Relaxed structures from a DFT study of Mg on Al's site at the I2 stacking fault on (0001) in AlN (P63mc)

They can include metastable forms and reference structures, such as a clean host or a free molecule. Learned potentials proposed many of the starting structures, and made any amorphous part.

A guest at one site (Al119MgN120, charge -1), relaxed in r2SCAN:
240
Lattice="9.3213 -5.3817 0 0 10.7633 0 -1.5536 -0.8969 24.9637" pbc="T T T"
N 4.661 -2.69 1.858
N 7.769 -2.691 1.857
N 0.001 0 1.857
N 3.108 0 1.857
N 6.215 0 1.857
N 1.554 2.691 1.857
N 4.661 2.691 1.856
N 7.768 2.691 1.858
N 0.001 5.382 1.858
N 3.108 5.382 1.857
N 6.215 5.382 1.858
N 1.554 8.073 1.857
Al 6.215 -3.587 2.456
Al 1.554 -0.896 2.457
Al 4.661 -0.896 2.457
Al 7.769 -0.897 2.456
Al 0.001 1.794 2.457
Al 3.108 1.794 2.457
Al 6.214 1.794 2.456
Al 1.554 4.485 2.457
Al 4.661 4.484 2.456
Al 7.768 4.485 2.457
Al 0.001 7.176 2.456
Al 3.108 7.176 2.456
N 6.216 -3.587 4.347
N 1.554 -0.896 4.348
N 4.661 -0.897 4.349
N 7.769 -0.897 4.347
N 0.001 1.794 4.348
N 3.108 1.794 4.348
N 6.214 1.794 4.347
N 1.554 4.485 4.349
N 4.661 4.484 4.347
N 7.768 4.485 4.349
N 0.001 7.177 4.347
N 3.107 7.177 4.347
Al 4.662 -2.692 4.95
Al 7.769 -2.691 4.953
Al 0.001 0.001 4.953
Al 3.107 0.001 4.953
Al 6.216 0.001 4.95
Al 1.554 2.691 4.953
Al 4.661 2.691 4.953
Al 7.768 2.69 4.95
Al 0 5.383 4.95
Al 3.108 5.383 4.95
Al 6.213 5.382 4.95
Al 1.554 8.074 4.953
N 4.662 -2.693 6.838
N 7.769 -2.691 6.842
N 0 0 6.841
N 3.108 0 6.841
N 6.218 0.001 6.838
N 1.554 2.692 6.841
N 4.66 2.691 6.842
N 7.767 2.688 6.838
N -0.001 5.385 6.838
N 3.109 5.385 6.838
N 6.211 5.382 6.838
N 1.554 8.074 6.842
Al 6.216 -3.589 7.449
Al 4.665 -0.899 7.442
Al 7.77 -0.897 7.449
Al 6.213 1.793 7.449
Al 1.554 4.49 7.442
Al 4.659 4.485 7.449
Al 7.764 4.483 7.442
Al 0 7.178 7.449
Al 3.108 7.178 7.449
Al 1.554 -0.894 7.453
Al 0.002 1.793 7.453
Al 3.106 1.793 7.453
N 6.219 -3.592 9.339
N 1.554 -0.894 9.338
N 4.677 -0.905 9.32
N 7.774 -0.898 9.339
N 0.002 1.793 9.338
N 3.105 1.793 9.338
N 6.21 1.79 9.339
N 1.554 4.503 9.32
N 4.655 4.484 9.339
N 7.753 4.476 9.32
N -0.001 7.182 9.339
N 3.109 7.182 9.339
Al 4.667 -2.69 9.945
Al 7.775 -2.694 9.948
Al 6.217 -0.005 9.945
Al 4.654 2.687 9.948
Al 7.762 2.692 9.945
Al 0.004 5.387 9.945
Al 3.104 5.387 9.945
Al 6.212 5.377 9.945
Al 1.554 8.081 9.948
Al -0.014 -0.008 9.953
Al 3.122 -0.008 9.953
Al 1.554 2.708 9.953
N 4.677 -2.706 11.85
N -0.108 -0.062 11.809
N 3.216 -0.062 11.809
N 6.236 -0.005 11.85
N 7.753 2.676 11.85
N 1.554 2.817 11.809
N -0.005 5.404 11.85
N 3.113 5.404 11.85
N 6.193 5.376 11.85
N 7.769 -2.691 11.852
N 4.66 2.691 11.852
N 1.554 8.074 11.852
Al 7.763 -4.498 12.448
Al 3.123 -1.791 12.448
Al 4.667 0.883 12.449
Al 0.01 3.6 12.449
Al 3.098 3.6 12.449
Al -0.015 8.972 12.448
Al 6.219 -1.796 12.455
Mg 1.554 0.897 12.463
Al 7.768 0.897 12.458
Al 6.211 3.586 12.455
Al 1.554 6.284 12.455
Al 4.661 6.279 12.458
N 7.765 -4.482 14.372
N 3.108 -1.799 14.372
N 6.212 -1.792 14.371
N 4.666 0.9 14.372
N 7.769 0.897 14.373
N -0.004 3.59 14.372
N 3.113 3.59 14.372
N 6.218 3.59 14.371
N 1.554 6.276 14.371
N 4.662 6.279 14.373
N 0.001 8.965 14.372
N 1.554 0.897 14.52
Al 6.216 -3.587 14.968
Al 1.554 -0.892 14.985
Al 4.656 -0.893 14.966
Al 7.768 -0.898 14.968
Al 0.005 1.792 14.985
Al 3.104 1.792 14.985
Al 6.215 1.795 14.968
Al 1.554 4.478 14.966
Al 4.662 4.484 14.968
Al 7.774 4.488 14.966
Al 0.002 7.176 14.968
Al 3.107 7.176 14.968
N 6.212 -3.586 16.872
N 1.555 -0.917 16.894
N 4.661 -0.896 16.872
N 7.766 -0.895 16.872
N -0.016 1.804 16.894
N 3.125 1.804 16.894
N 6.219 1.795 16.872
N 1.555 4.484 16.872
N 4.665 4.487 16.872
N 7.77 4.485 16.872
N 0 7.172 16.872
N 3.109 7.172 16.872
Al 1.555 0.897 17.427
Al 7.764 -4.484 17.461
Al 3.109 -1.798 17.461
Al 6.214 -1.793 17.456
Al 4.666 0.898 17.461
Al 7.769 0.897 17.456
Al -0.002 3.591 17.461
Al 3.111 3.591 17.461
Al 6.217 3.589 17.456
Al 1.555 6.277 17.456
Al 4.662 6.279 17.456
Al 0 8.965 17.461
N 1.555 0.897 19.347
N 7.765 -4.487 19.363
N 3.112 -1.796 19.363
N 6.216 -1.794 19.359
N 4.666 0.895 19.363
N 7.769 0.897 19.359
N 0.001 3.592 19.363
N 3.108 3.592 19.363
N 6.214 3.587 19.359
N 1.555 6.28 19.359
N 4.662 6.279 19.359
N -0.003 8.967 19.363
Al 6.214 -3.588 19.947
Al 1.555 -0.895 19.937
Al 4.663 -0.898 19.947
Al 7.768 -0.896 19.947
Al 0.003 1.793 19.937
Al 3.106 1.793 19.937
Al 6.216 1.794 19.947
Al 1.555 4.486 19.947
Al 4.662 4.485 19.947
Al 7.767 4.484 19.947
Al 0.001 7.175 19.947
Al 3.108 7.175 19.947
N 6.214 -3.587 21.847
N 1.554 -0.897 21.841
N 4.662 -0.897 21.847
N 7.768 -0.896 21.846
N 0.001 1.794 21.841
N 3.108 1.794 21.841
N 6.216 1.795 21.846
N 1.554 4.486 21.847
N 4.663 4.485 21.846
N 7.768 4.484 21.847
N 0.001 7.175 21.847
N 3.108 7.175 21.846
Al 7.77 -4.484 22.433
Al 3.107 -1.793 22.433
Al 6.215 -1.794 22.437
Al 1.554 0.897 22.431
Al 4.661 0.898 22.433
Al 7.769 0.897 22.437
Al 0.001 3.587 22.433
Al 3.108 3.587 22.433
Al 6.215 3.588 22.437
Al 1.554 6.278 22.437
Al 4.662 6.279 22.437
Al 0.002 8.97 22.433
N 7.769 -4.484 24.331
N 3.108 -1.794 24.331
N 6.215 -1.794 24.333
N 1.554 0.897 24.33
N 4.661 0.897 24.331
N 7.769 0.897 24.333
N 0.001 3.588 24.331
N 3.108 3.588 24.331
N 6.215 3.588 24.333
N 1.554 6.279 24.333
N 4.661 6.279 24.333
N 0.001 8.97 24.331
Al 6.216 -3.588 24.927
Al 1.554 -0.896 24.926
Al 4.661 -0.897 24.926
Al 7.769 -0.897 24.927
Al 0.001 1.794 24.926
Al 3.107 1.794 24.926
Al 6.215 1.794 24.927
Al 1.554 4.484 24.926
Al 4.661 4.485 24.927
Al 7.769 4.485 24.926
Al 0.001 7.176 24.927
Al 3.108 7.176 24.927

A guest at one site (Al119MgN120, charge -1), relaxed in r2SCAN:
240
Lattice="9.3213 -5.3817 0 0 10.7633 0 -1.5536 -0.8969 24.9637" pbc="T T T"
N 4.66 -2.691 1.854
N 7.768 -2.691 1.857
N 0 0 1.857
N 3.107 -0.001 1.857
N 6.214 0 1.855
N 1.553 2.69 1.857
N 4.661 2.691 1.855
N 7.768 2.691 1.857
N 0 5.381 1.854
N 3.107 5.381 1.855
N 6.215 5.381 1.857
N 1.554 8.073 1.857
Al 6.214 -3.588 2.458
Al 1.552 -0.896 2.463
Al 4.661 -0.898 2.459
Al 7.768 -0.897 2.459
Al 0 1.792 2.463
Al 3.108 1.794 2.459
Al 6.213 1.794 2.459
Al 1.553 4.485 2.459
Al 4.66 4.484 2.459
Al 7.769 4.485 2.463
Al 0 7.175 2.458
Al 3.108 7.175 2.459
N 6.212 -3.587 4.345
N 4.662 -0.898 4.347
N 7.768 -0.895 4.347
N 3.109 1.795 4.345
N 6.213 1.793 4.347
N 1.553 4.486 4.347
N 4.659 4.483 4.347
N 0 7.173 4.345
N 3.109 7.175 4.347
N 1.552 -0.896 4.352
N 0 1.792 4.352
N 7.769 4.485 4.352
Al 4.66 -2.691 4.957
Al 7.766 -2.69 4.953
Al 0 0 4.973
Al 3.109 0.001 4.953
Al 6.214 0 4.956
Al 1.556 2.691 4.953
Al 4.661 2.691 4.957
Al 7.768 2.688 4.953
Al 0 5.381 4.957
Al 3.107 5.381 4.956
Al 6.212 5.383 4.953
Al 1.553 8.07 4.953
N 4.658 -2.69 6.847
N 7.759 -2.686 6.834
N 3.116 0.005 6.834
N 6.214 0 6.843
N 1.563 2.696 6.834
N 4.663 2.692 6.847
N 7.768 2.68 6.834
N 0 5.379 6.847
N 3.107 5.381 6.843
N 6.205 5.387 6.834
N 1.554 8.062 6.834
N 0 0 6.864
Al 6.216 -3.589 7.45
Al 1.569 -0.906 7.461
Al 4.661 -0.895 7.454
Al 7.766 -0.898 7.454
Al 0 1.811 7.461
Al 3.106 1.793 7.45
Al 6.216 1.792 7.454
Al 1.555 4.484 7.454
Al 4.66 4.486 7.454
Al 7.753 4.476 7.461
Al 0 7.177 7.45
Al 3.106 7.174 7.454
N 6.214 -3.588 9.344
N 1.668 -0.963 9.305
N 4.683 -0.9 9.346
N 7.759 -0.877 9.346
N 3.107 1.794 9.344
N 6.201 1.776 9.346
N 0 1.926 9.305
N 7.653 4.418 9.305
N 1.562 4.505 9.346
N 4.639 4.482 9.346
N 0 7.176 9.344
N 3.121 7.158 9.346
Al 4.663 -2.692 9.936
Al 7.775 -2.679 9.934
Mg 0 0 9.928
Al 3.114 -0.012 9.934
Al 6.214 0 9.946
Al 1.546 2.702 9.934
Al 4.658 2.689 9.937
Al 7.754 2.691 9.934
Al 0 5.384 9.937
Al 3.107 5.381 9.946
Al 6.208 5.369 9.934
Al 1.567 8.073 9.934
N 4.657 -2.689 11.853
N 7.762 -2.689 11.857
N 3.111 0.004 11.857
N 6.214 0 11.86
N 1.559 2.692 11.857
N 4.664 2.693 11.853
N 7.769 2.685 11.857
N 0 5.378 11.853
N 3.107 5.381 11.86
N 6.21 5.385 11.857
N 1.552 8.067 11.857
N 0 0 11.984
Al 3.101 -1.791 12.45
Al 0 3.581 12.45
Al 6.22 3.591 12.45
Al 7.776 -4.49 12.468
Al 6.213 -1.796 12.454
Al 1.545 0.892 12.468
Al 4.66 0.899 12.454
Al 7.77 0.896 12.454
Al 3.109 3.586 12.454
Al 1.551 6.278 12.454
Al 4.661 6.28 12.454
Al 0 8.979 12.468
N 7.756 -4.478 14.395
N 3.105 -1.793 14.369
N 6.21 -1.793 14.372
N 1.566 0.904 14.395
N 4.664 0.9 14.372
N 7.769 0.892 14.372
N 0 3.585 14.37
N 3.111 3.589 14.372
N 6.216 3.589 14.37
N 1.553 6.274 14.372
N 4.657 6.281 14.372
N 0 8.955 14.395
Al 6.209 -3.585 14.975
Al 1.551 -0.895 14.97
Al 4.658 -0.895 14.966
Al 7.767 -0.901 14.966
Al 0 1.79 14.97
Al 3.113 1.797 14.975
Al 6.218 1.795 14.966
Al 1.554 4.481 14.966
Al 4.663 4.487 14.966
Al 7.771 4.486 14.97
Al 0 7.169 14.975
Al 3.104 7.177 14.966
N 6.209 -3.585 16.876
N 1.554 -0.898 16.873
N 4.66 -0.896 16.869
N 7.767 -0.899 16.869
N 0 1.795 16.873
N 3.112 1.797 16.876
N 6.216 1.794 16.869
N 1.554 4.483 16.869
N 4.662 4.486 16.869
N 7.767 4.484 16.873
N 0 7.17 16.876
N 3.105 7.176 16.869
Al 7.766 -4.484 17.453
Al 3.107 -1.794 17.456
Al 6.213 -1.793 17.457
Al 1.555 0.898 17.453
Al 4.663 0.897 17.457
Al 7.767 0.895 17.457
Al 0 3.587 17.456
Al 3.109 3.589 17.457
Al 6.215 3.588 17.456
Al 1.554 6.276 17.457
Al 4.659 6.279 17.457
Al 0 8.968 17.453
N 7.767 -4.485 19.355
N 3.108 -1.795 19.356
N 6.214 -1.793 19.356
N 1.554 0.897 19.355
N 4.662 0.896 19.356
N 7.767 0.896 19.356
N 0 3.588 19.356
N 3.107 3.589 19.356
N 6.213 3.587 19.356
N 1.554 6.278 19.356
N 4.66 6.278 19.356
N 0 8.969 19.355
Al 6.214 -3.588 19.944
Al 1.553 -0.897 19.944
Al 4.661 -0.897 19.946
Al 7.768 -0.897 19.946
Al 0 1.793 19.943
Al 3.107 1.794 19.944
Al 6.214 1.794 19.946
Al 1.554 4.484 19.946
Al 4.661 4.485 19.946
Al 7.768 4.485 19.944
Al 0 7.175 19.944
Al 3.107 7.175 19.946
N 6.214 -3.588 21.841
N 1.553 -0.897 21.841
N 4.661 -0.897 21.843
N 7.768 -0.897 21.843
N 0 1.794 21.841
N 3.107 1.794 21.842
N 6.214 1.794 21.843
N 1.554 4.484 21.843
N 4.661 4.485 21.843
N 7.768 4.485 21.841
N 0 7.175 21.841
N 3.107 7.175 21.843
Al 7.768 -4.485 22.436
Al 3.107 -1.794 22.436
Al 6.214 -1.794 22.436
Al 1.553 0.897 22.436
Al 4.661 0.897 22.436
Al 7.768 0.897 22.437
Al 0 3.587 22.436
Al 3.107 3.588 22.436
Al 6.215 3.588 22.437
Al 1.553 6.278 22.436
Al 4.661 6.278 22.437
Al 0 8.969 22.436
N 7.768 -4.485 24.33
N 3.107 -1.794 24.33
N 6.214 -1.794 24.33
N 1.553 0.897 24.33
N 4.661 0.897 24.33
N 7.768 0.897 24.331
N 0 3.587 24.33
N 3.107 3.588 24.33
N 6.214 3.588 24.33
N 1.553 6.278 24.33
N 4.661 6.278 24.331
N 0 8.969 24.33
Al 6.215 -3.588 24.93
Al 1.553 -0.897 24.929
Al 4.661 -0.897 24.929
Al 7.768 -0.897 24.928
Al 0 1.793 24.929
Al 3.107 1.794 24.928
Al 6.214 1.794 24.93
Al 1.554 4.484 24.929
Al 4.661 4.484 24.93
Al 7.768 4.485 24.93
Al 0 7.176 24.93
Al 3.107 7.175 24.928

A guest at one site (Al119MgN120, charge -1), relaxed in r2SCAN:
240
Lattice="9.3213 -5.3817 0 0 10.7633 0 -1.5536 -0.8969 24.9637" pbc="T T T"
N 4.661 -2.691 1.861
N 7.768 -2.691 1.861
N 0.001 0 1.861
N 3.108 0 1.859
N 6.215 0 1.859
N 1.554 2.691 1.859
N 4.661 2.691 1.858
N 7.768 2.691 1.859
N 0.001 5.382 1.861
N 3.108 5.382 1.859
N 6.214 5.382 1.859
N 1.554 8.073 1.861
Al 6.215 -3.588 2.455
Al 1.554 -0.897 2.455
Al 4.661 -0.896 2.454
Al 7.768 -0.897 2.455
Al 0.001 1.794 2.455
Al 3.108 1.794 2.454
Al 6.215 1.794 2.454
Al 1.555 4.485 2.454
Al 4.661 4.484 2.454
Al 7.768 4.484 2.454
Al 0 7.176 2.455
Al 3.108 7.175 2.455
N 6.215 -3.588 4.349
N 1.554 -0.897 4.35
N 4.662 -0.897 4.349
N 0.001 1.794 4.35
N 3.108 1.794 4.349
N 6.215 1.794 4.349
N 1.555 4.485 4.349
N 4.661 4.485 4.349
N 7.768 4.485 4.35
N 0 7.176 4.349
N 7.768 -0.897 4.35
N 3.108 7.176 4.35
Al 4.662 -2.691 4.948
Al 7.768 -2.691 4.949
Al 0 0 4.949
Al 3.108 0 4.948
Al 6.215 0 4.949
Al 1.555 2.691 4.948
Al 4.661 2.691 4.948
Al 7.768 2.69 4.949
Al 0.001 5.382 4.948
Al 3.108 5.382 4.949
Al 6.214 5.382 4.949
Al 1.554 8.073 4.949
N 4.662 -2.69 6.84
N 7.768 -2.692 6.84
N 0 0 6.841
N 3.108 0 6.84
N 6.216 0 6.841
N 1.554 2.691 6.84
N 4.661 2.691 6.84
N 7.769 2.69 6.84
N 0.001 5.382 6.84
N 3.108 5.382 6.841
N 6.214 5.382 6.84
N 1.553 8.073 6.84
Al 6.215 -3.588 7.446
Al 1.555 -0.897 7.444
Al 4.661 -0.897 7.444
Al 7.77 -0.898 7.443
Al 0.001 1.794 7.444
Al 3.108 1.794 7.445
Al 6.214 1.794 7.444
Al 1.554 4.484 7.444
Al 4.661 4.484 7.444
Al 7.767 4.484 7.443
Al 0.001 7.176 7.446
Al 3.108 7.178 7.443
N 6.215 -3.588 9.338
N 1.554 -0.896 9.333
N 4.661 -0.896 9.333
N 7.773 -0.9 9.332
N 0.001 1.793 9.333
N 3.108 1.794 9.333
N 6.214 1.793 9.333
N 1.555 4.484 9.333
N 4.66 4.484 9.333
N 7.763 4.482 9.332
N 0.001 7.176 9.338
N 3.108 7.181 9.332
Al 4.661 -2.688 9.944
Al 7.771 -2.692 9.944
Al -0.004 -0.002 9.936
Al 3.108 0.002 9.945
Al 6.219 -0.002 9.936
Al 1.556 2.69 9.945
Al 4.66 2.69 9.945
Al 7.765 2.689 9.944
Al 0.003 5.38 9.944
Al 3.108 5.387 9.936
Al 6.212 5.38 9.944
Al 1.554 8.076 9.944
N 4.662 -2.685 11.845
N 7.773 -2.695 11.845
N -0.015 -0.009 11.824
N 3.108 0.002 11.841
N 6.23 -0.009 11.824
N 1.556 2.69 11.841
N 4.66 2.69 11.841
N 7.764 2.687 11.845
N 0.007 5.38 11.845
N 3.108 5.399 11.824
N 6.209 5.38 11.845
N 1.553 8.079 11.845
Al 7.766 -4.491 12.461
Al 3.108 -1.785 12.465
Al 6.221 -1.793 12.461
Al 1.54 0.889 12.466
Al 4.675 0.889 12.466
Al 7.771 0.891 12.461
Al 0.009 3.583 12.465
Al 3.108 3.604 12.466
Al 6.207 3.583 12.465
Al 1.558 6.284 12.461
Al 4.657 6.284 12.461
Al -0.006 8.97 12.461
N 1.446 0.835 14.322
N 4.769 0.835 14.322
N 3.108 3.712 14.322
N 7.746 -4.491 14.365
N 3.108 -1.791 14.369
N 6.231 -1.809 14.365
N 7.79 0.89 14.365
N 0.003 3.586 14.369
N 6.212 3.586 14.369
N 1.549 6.301 14.365
N 4.666 6.301 14.365
N -0.016 8.954 14.365
Al 6.215 -3.588 14.973
Al 1.537 -0.893 14.963
Al 4.678 -0.893 14.963
Al 7.774 -0.9 14.97
Al -0.005 1.777 14.963
Mg 3.108 1.794 14.971
Al 6.22 1.777 14.963
Al 1.566 4.498 14.963
Al 4.649 4.498 14.963
Al 7.762 4.481 14.97
Al 0.001 7.176 14.973
Al 3.108 7.182 14.97
N 6.215 -3.588 16.874
N 1.55 -0.9 16.872
N 4.665 -0.9 16.872
N 7.77 -0.898 16.872
N -0.004 1.792 16.872
N 6.219 1.792 16.872
N 1.554 4.49 16.872
N 4.662 4.489 16.872
N 7.767 4.484 16.872
N 0 7.176 16.874
N 3.108 7.177 16.872
N 3.108 1.794 17.014
Al 7.769 -4.485 17.458
Al 3.108 -1.788 17.454
Al 6.215 -1.793 17.458
Al 1.559 0.899 17.471
Al 4.657 0.9 17.471
Al 7.768 0.897 17.458
Al 0.006 3.585 17.454
Al 3.108 3.583 17.471
Al 6.21 3.585 17.454
Al 1.555 6.278 17.458
Al 4.661 6.278 17.458
Al 0.001 8.97 17.458
N 7.765 -4.486 19.362
N 3.108 -1.793 19.361
N 6.218 -1.796 19.362
N 1.537 0.887 19.382
N 4.678 0.887 19.382
N 7.772 0.896 19.362
N 0.001 3.587 19.361
N 3.108 3.607 19.382
N 6.214 3.587 19.361
N 1.553 6.282 19.362
N 4.662 6.282 19.362
N -0.002 8.967 19.362
Al 6.215 -3.588 19.947
Al 7.77 -0.898 19.946
Al 3.108 1.794 19.917
Al 7.767 4.484 19.946
Al 0.001 7.176 19.947
Al 3.108 7.177 19.946
Al 1.551 -0.9 19.951
Al 4.664 -0.9 19.951
Al -0.003 1.793 19.951
Al 6.219 1.793 19.951
Al 1.553 4.488 19.951
Al 4.662 4.488 19.951
N 7.768 -0.896 21.849
N 3.108 1.794 21.838
N 7.769 4.485 21.849
N 3.108 7.175 21.849
N 6.215 -3.588 21.85
N 1.554 -0.901 21.853
N 4.661 -0.901 21.853
N -0.003 1.796 21.853
N 6.219 1.796 21.853
N 1.55 4.487 21.853
N 4.665 4.487 21.853
N 0.001 7.176 21.85
Al 7.768 -4.485 22.438
Al 3.108 -1.795 22.438
Al 6.215 -1.794 22.438
Al 1.556 0.898 22.428
Al 4.659 0.898 22.428
Al 7.769 0.897 22.438
Al -0.001 3.589 22.438
Al 3.108 3.585 22.428
Al 6.216 3.589 22.438
Al 1.554 6.279 22.438
Al 4.661 6.279 22.438
Al 0 8.969 22.438
N 7.768 -4.485 24.338
N 3.108 -1.795 24.338
N 6.216 -1.794 24.338
N 1.554 0.897 24.332
N 4.661 0.897 24.332
N 7.769 0.896 24.338
N 0 3.588 24.338
N 3.108 3.588 24.332
N 6.215 3.588 24.338
N 1.554 6.28 24.338
N 4.661 6.279 24.338
N 0 8.969 24.338
Al 6.215 -3.588 24.928
Al 1.554 -0.896 24.925
Al 4.661 -0.896 24.925
Al 7.769 -0.897 24.928
Al 0.001 1.793 24.925
Al 3.108 1.794 24.923
Al 6.214 1.793 24.925
Al 1.555 4.484 24.925
Al 4.66 4.484 24.925
Al 7.768 4.485 24.928
Al 0.001 7.176 24.928
Al 3.108 7.176 24.928

A guest at one site (Al119MgN120, charge -1), relaxed in r2SCAN:
240
Lattice="9.3213 -5.3817 0 0 10.7633 0 -1.5536 -0.8969 24.9637" pbc="T T T"
N 4.661 -2.693 1.856
N 7.767 -2.69 1.856
N -0.002 -0.002 1.854
N 3.107 0 1.86
N 6.216 -0.002 1.854
N 1.555 2.69 1.86
N 4.66 2.69 1.86
N 7.769 2.691 1.856
N -0.001 5.381 1.856
N 3.107 5.383 1.854
N 6.216 5.381 1.856
N 1.554 8.07 1.856
Al 6.215 -3.588 2.465
Al 1.552 -0.899 2.462
Al 4.663 -0.899 2.462
Al 7.768 -0.898 2.466
Al -0.002 1.792 2.462
Al 3.107 1.793 2.481
Al 6.216 1.792 2.462
Al 1.554 4.486 2.462
Al 4.661 4.486 2.462
Al 7.768 4.484 2.466
Al 0 7.175 2.465
Al 3.107 7.175 2.466
N 1.545 -0.903 4.343
N 4.67 -0.903 4.343
N -0.009 1.788 4.343
N 6.224 1.788 4.343
N 1.554 4.495 4.343
N 4.661 4.495 4.343
N 6.214 -3.588 4.351
N 7.77 -0.899 4.356
N 3.107 1.793 4.371
N 7.766 4.483 4.356
N 0 7.175 4.351
N 3.107 7.177 4.356
Al 4.663 -2.691 4.962
Al 7.768 -2.693 4.962
Al 0.002 0 4.96
Al 3.107 -0.018 4.969
Al 6.213 0 4.96
Al 1.539 2.699 4.968
Al 4.676 2.699 4.969
Al 7.769 2.689 4.962
Al 0.001 5.382 4.962
Al 3.107 5.379 4.96
Al 6.213 5.382 4.962
Al 1.552 8.072 4.962
N 3.107 -0.132 6.812
N 1.44 2.756 6.812
N 4.775 2.756 6.812
N 4.669 -2.713 6.854
N 7.745 -2.688 6.854
N 0.002 0 6.853
N 6.213 0 6.854
N 7.791 2.694 6.854
N -0.014 5.399 6.854
N 3.107 5.379 6.853
N 6.229 5.399 6.854
N 1.546 8.05 6.854
Al 1.564 -0.911 7.442
Al 4.651 -0.911 7.442
Al 7.764 -0.895 7.445
Al -0.006 1.808 7.442
Mg 3.107 1.793 7.429
Al 6.221 1.808 7.442
Al 1.538 4.482 7.442
Al 4.677 4.482 7.442
Al 7.772 4.486 7.445
Al 3.107 7.17 7.445
Al 6.214 -3.588 7.454
Al 0 7.175 7.454
N 7.767 -0.897 9.348
N 7.769 4.485 9.348
N 3.107 7.173 9.348
N 6.214 -3.588 9.355
N 1.553 -0.903 9.351
N 4.662 -0.903 9.351
N -0.004 1.795 9.351
N 6.219 1.795 9.351
N 1.55 4.487 9.351
N 4.665 4.487 9.351
N 0 7.175 9.355
N 3.107 1.793 9.47
Al 4.659 -2.691 9.937
Al 7.769 -2.69 9.937
Al 0.005 0.002 9.931
Al 3.107 0.009 9.946
Al 6.21 0.002 9.931
Al 1.563 2.685 9.946
Al 4.652 2.685 9.946
Al 7.767 2.691 9.937
Al 0 5.379 9.937
Al 3.107 5.376 9.931
Al 6.215 5.379 9.937
Al 1.555 8.072 9.937
N 4.66 -2.696 11.854
N 7.765 -2.689 11.854
N 0.002 0 11.852
N 3.107 -0.015 11.874
N 6.213 0 11.852
N 1.542 2.697 11.874
N 4.673 2.697 11.874
N 7.771 2.693 11.854
N -0.004 5.382 11.854
N 3.107 5.379 11.852
N 6.218 5.382 11.854
N 1.555 8.068 11.854
Al 7.771 -4.483 12.45
Al 6.211 -1.793 12.45
Al 7.765 0.898 12.45
Al 1.554 6.274 12.45
Al 4.661 6.274 12.45
Al 0.004 8.97 12.45
Al 3.107 -1.8 12.458
Al 1.557 0.898 12.452
Al 4.658 0.898 12.452
Al -0.004 3.59 12.458
Al 3.107 3.583 12.452
Al 6.219 3.59 12.458
N 7.769 -4.484 14.366
N 3.107 -1.8 14.373
N 6.213 -1.794 14.366
N 1.553 0.896 14.371
N 4.661 0.896 14.371
N 7.767 0.897 14.366
N -0.004 3.59 14.373
N 3.107 3.588 14.371
N 6.219 3.59 14.373
N 1.553 6.276 14.366
N 4.661 6.276 14.366
N 0.002 8.969 14.366
Al 6.215 -3.589 14.964
Al 1.555 -0.898 14.966
Al 4.66 -0.898 14.966
Al 7.765 -0.896 14.967
Al 0.001 1.794 14.966
Al 3.107 1.793 14.966
Al 6.214 1.794 14.966
Al 1.553 4.483 14.966
Al 4.662 4.483 14.966
Al 7.771 4.486 14.967
Al 0 7.175 14.964
Al 3.107 7.171 14.967
N 6.215 -3.589 16.863
N 1.554 -0.898 16.865
N 4.661 -0.898 16.865
N 7.767 -0.897 16.865
N 0 1.793 16.865
N 3.107 1.793 16.866
N 6.215 1.793 16.865
N 1.553 4.484 16.865
N 4.661 4.484 16.865
N 7.77 4.485 16.865
N 0 7.175 16.863
N 3.107 7.173 16.865
Al 7.768 -4.485 17.454
Al 3.107 -1.795 17.453
Al 6.214 -1.795 17.454
Al 1.554 0.896 17.454
Al 4.661 0.896 17.454
Al 7.768 0.897 17.454
Al 0 3.587 17.453
Al 3.107 3.587 17.454
Al 6.215 3.587 17.454
Al 1.553 6.277 17.454
Al 4.661 6.277 17.454
Al 0.001 8.969 17.454
N 7.768 -4.485 19.351
N 3.107 -1.795 19.35
N 6.214 -1.795 19.351
N 1.554 0.896 19.351
N 4.661 0.896 19.351
N 7.768 0.896 19.351
N 0 3.587 19.35
N 3.107 3.587 19.351
N 6.215 3.587 19.351
N 1.554 6.278 19.351
N 4.661 6.278 19.351
N 0 8.969 19.351
Al 6.215 -3.589 19.946
Al 1.554 -0.898 19.945
Al 4.661 -0.898 19.945
Al 7.768 -0.898 19.945
Al 0 1.793 19.945
Al 3.107 1.793 19.945
Al 6.214 1.793 19.945
Al 1.554 4.484 19.945
Al 4.661 4.484 19.945
Al 7.768 4.484 19.945
Al 0 7.175 19.945
Al 3.108 7.175 19.945
N 6.215 -3.589 21.839
N 1.554 -0.898 21.839
N 4.661 -0.898 21.839
N 7.768 -0.898 21.839
N 0 1.793 21.839
N 3.107 1.793 21.839
N 6.214 1.793 21.839
N 1.554 4.484 21.839
N 4.661 4.484 21.839
N 7.768 4.484 21.839
N 0 7.175 21.839
N 3.108 7.175 21.839
Al 7.769 -4.485 22.439
Al 3.107 -1.795 22.438
Al 6.215 -1.795 22.437
Al 1.554 0.896 22.438
Al 4.661 0.896 22.438
Al 7.768 0.896 22.438
Al 0 3.587 22.438
Al 3.108 3.587 22.438
Al 6.214 3.587 22.437
Al 1.554 6.278 22.437
Al 4.661 6.278 22.438
Al 0.001 8.969 22.439
N 7.769 -4.485 24.33
N 3.107 -1.795 24.33
N 6.215 -1.795 24.327
N 1.554 0.896 24.329
N 4.661 0.897 24.329
N 7.768 0.896 24.328
N 0 3.586 24.33
N 3.108 3.586 24.329
N 6.214 3.587 24.327
N 1.554 6.278 24.327
N 4.661 6.278 24.328
N 0.001 8.969 24.33
Al 6.214 -3.588 24.932
Al 1.554 -0.896 24.935
Al 4.662 -0.898 24.931
Al 7.767 -0.898 24.932
Al 0.002 1.792 24.935
Al 3.106 1.793 24.935
Al 6.215 1.794 24.932
Al 1.554 4.485 24.931
Al 4.662 4.484 24.932
Al 7.767 4.484 24.931
Al 0.001 7.174 24.932
Al 3.107 7.174 24.932
